Relaxed surfaces of CdAl3GaSb4Se (R3m)

Miller indices refer to the conventional cell with roughly a = 4.3 Å, c = 53.2 Å. A slab's termination, or an adsorbate's site, needn't be the most stable one. Unless it was free, the lattice is the bulk crystal's, which may come from another functional.

A (11-20) slab (15 Al, 5 Cd, 5 Ga, 20 Sb and 5 Se atoms), relaxed in r2SCAN+rVV10:
50
Lattice="7.515 0 0 2.505 17.7324 0 0 0 23.0576" pbc="T T F"
Sb 2.397 4.245 6.932
Sb 7.433 7.813 6.904
Sb 4.934 11.372 6.911
Sb 2.42 14.88 6.886
Se 5.047 1.083 7.121
Ga 4.713 3.34 7.721
Al 2.206 6.788 7.701
Al 7.218 10.334 7.702
Al 4.71 13.897 7.704
Cd 9.804 17.484 7.732
Cd 3.853 0.101 9.311
Ga 1.383 3.538 9.294
Al 6.408 7.084 9.269
Al 3.898 10.636 9.267
Al 8.918 14.177 9.252
Se 1.36 1.092 9.398
Sb 6.392 4.41 9.394
Sb 3.883 7.952 9.356
Sb 8.887 11.497 9.361
Sb 6.395 15.061 9.353
Cd 0.095 0.052 11.529
Se 5.098 1.084 11.529
Ga 5.093 3.527 11.529
Sb 2.579 4.374 11.529
Al 2.607 7.062 11.529
Sb 7.593 7.925 11.529
Al 7.612 10.611 11.529
Sb 5.085 11.484 11.529
Al 5.113 14.181 11.529
Sb 2.57 15.007 11.529
Cd 3.853 0.101 13.746
Se 1.36 1.092 13.659
Sb 6.392 4.41 13.663
Sb 3.883 7.952 13.701
Sb 8.887 11.497 13.697
Sb 6.395 15.061 13.704
Ga 1.383 3.538 13.763
Al 6.408 7.084 13.788
Al 3.898 10.636 13.79
Al 8.918 14.177 13.806
Ga 4.713 3.34 15.336
Cd 9.804 17.484 15.326
Al 2.206 6.788 15.356
Al 7.218 10.334 15.356
Al 4.71 13.897 15.353
Se 5.047 1.083 15.937
Sb 2.397 4.245 16.125
Sb 4.934 11.372 16.147
Sb 7.433 7.813 16.154
Sb 2.42 14.88 16.172

A (0 1 -1 20) slab (15 Al, 5 Cd, 5 Ga, 20 Sb and 5 Se atoms), relaxed in r2SCAN+rVV10 with the first 10 atoms held:
50
Lattice="4.3388 0 0 0 30.6912 0 0 0 23.2755" pbc="T T F"
Sb 0 16.843 11.532
Al 2.169 21.455 11.544
Sb 0 22.99 11.544
Al 2.169 3.061 11.572
Sb 0 4.59 11.564
Cd 2.169 9.252 11.647
Ga 2.169 15.328 11.56
Al 2.169 27.604 11.558
Sb 0 29.138 11.558
Se 0 10.855 11.744
Sb 0 10.925 6.891
Sb 0 23.18 6.935
Sb 0 29.334 6.926
Sb 0 4.801 6.959
Se 0 17.063 7.289
Al 2.169 3.521 7.734
Al 2.169 9.662 7.728
Ga 2.169 21.92 7.68
Al 2.169 28.072 7.704
Cd 2.169 15.786 7.958
Al 0 6.078 9.329
Al 0 24.49 9.299
Al 0 30.622 9.297
Sb 2.169 1.48 9.396
Sb 2.169 7.638 9.4
Cd 0 12.142 9.366
Ga 0 18.388 9.357
Sb 2.169 19.897 9.353
Sb 2.169 26.031 9.379
Se 2.169 13.821 9.627
Sb 2.169 13.751 13.685
Sb 2.169 19.857 13.69
Sb 2.169 26.017 13.72
Sb 2.169 1.531 13.753
Ga 0 12.217 13.785
Al 0 18.314 13.81
Al 0 24.474 13.814
Al 0 30.679 13.805
Cd 0 6.045 13.935
Se 2.169 7.742 13.869
Ga 2.169 9.618 15.299
Al 2.169 15.766 15.382
Al 2.169 21.891 15.377
Al 2.169 28.077 15.383
Cd 2.169 3.622 15.569
Sb 0 10.88 16.079
Sb 0 17.036 16.169
Sb 0 23.15 16.161
Sb 0 29.336 16.152
Se 0 4.917 16.284

A (11-26) slab (15 Al, 5 Cd, 5 Ga, 20 Sb and 5 Se atoms), relaxed in r2SCAN+rVV10 with the first 20 atoms held:
50
Lattice="7.515 0 0 2.505 18.2555 0 0 0 25.5408" pbc="T T F"
Sb 7.515 6.609 10.768
Cd 6.263 16.72 11.009
Se 3.758 17.696 11.248
Al 7.515 9.209 11.404
Sb 5.01 10.07 11.615
Ga 1.253 1.806 11.826
Sb 6.263 2.634 12.029
Al 5.01 12.671 12.252
Sb 2.505 13.522 12.46
Al 6.263 5.232 12.665
Sb 3.758 6.093 12.876
Cd 2.505 16.204 13.116
Se 7.515 17.181 13.355
Al 3.758 8.693 13.512
Sb 8.768 9.554 13.722
Ga 5.01 1.29 13.934
Sb 2.505 2.118 14.136
Al 8.768 12.155 14.359
Sb 6.263 13.006 14.567
Al 2.505 4.716 14.772
Sb 4.711 11.125 7.114
Sb 2.275 14.518 7.901
Al 6.691 9.858 8.204
Sb 3.426 7.04 8.372
Al 4.552 13.369 8.472
Al 5.912 7.48 8.864
Se 7.392 18.21 9.086
Al 3.737 9.619 9.166
Cd 9.662 16.837 9.332
Sb 8.802 10.643 9.565
Sb 2.219 3.099 9.696
Al 8.83 13.265 10.05
Ga 4.52 2.02 10.159
Sb 6.281 14.041 10.353
Al 2.548 5.66 10.481
Sb 7.471 5.629 15.055
Al 6.997 8.255 15.13
Cd 6.239 15.698 15.265
Se 3.779 16.749 15.504
Al 4.524 11.551 15.903
Ga 1.473 0.847 16.138
Sb 4.669 8.896 16.072
Sb 6.462 1.618 16.164
Al 5.745 4.124 16.377
Cd 2.109 15.07 16.727
Sb 2.221 12.331 16.867
Sb 3.383 4.515 17.392
Ga 4.678 0.334 17.508
Se 7.371 16.252 17.654
Sb 2.684 1.81 18.312

A (11-23) slab (15 Al, 5 Cd, 5 Ga, 20 Sb and 5 Se atoms), relaxed in r2SCAN+rVV10 with the first 18 atoms held:
50
Lattice="7.515 0 0 -1.2525 17.8646 0 0 0 24.8216" pbc="T T F"
Al 6.263 6.136 10.631
Sb 3.758 7.017 10.739
Al 3.758 9.674 11.064
Sb 1.253 10.554 11.172
Al 1.253 13.211 11.497
Sb 6.263 14.081 11.603
Cd 6.263 16.822 11.938
Se 3.758 17.82 12.061
Ga 5.01 2.372 12.356
Sb 2.505 3.218 12.46
Al 2.505 5.873 12.784
Sb 0 6.754 12.892
Al 0 9.41 13.217
Sb 5.01 10.29 13.325
Al 5.01 12.948 13.65
Sb 2.505 13.818 13.756
Cd 2.505 16.559 14.092
Se 0 17.557 14.214
Sb 5.907 14.481 6.958
Se 4.874 0.479 7.677
Sb 2.294 3.645 7.859
Cd 5.818 16.972 8.196
Sb -0.221 7.131 8.345
Ga 4.603 2.672 8.555
Al 0.287 14.159 8.596
Sb 4.789 10.624 8.755
Al 2.089 6.06 8.965
Al 5.105 13.209 9.257
Al -0.427 9.551 9.39
Sb 2.65 14.367 9.56
Cd 2.49 17.148 9.794
Se 1.236 0.217 9.919
Ga 1.309 2.678 10.14
Sb 6.299 3.486 10.34
Ga 1.297 2.116 14.581
Sb 6.307 3.01 14.573
Al 6.308 5.657 15.042
Sb 3.794 6.571 15.035
Al 0.772 12.544 15.308
Al 3.937 9.239 15.547
Sb 1.333 9.964 15.491
Cd 5.868 15.972 15.612
Ga 4.606 1.737 16.087
Sb 5.913 13.243 16.157
Se 3.647 17.282 16.399
Al 2.119 5.196 16.523
Sb 2.314 2.578 16.993
Al -0.483 8.682 16.971
Sb -0.169 6.083 17.461
Sb 5.017 10.027 17.78
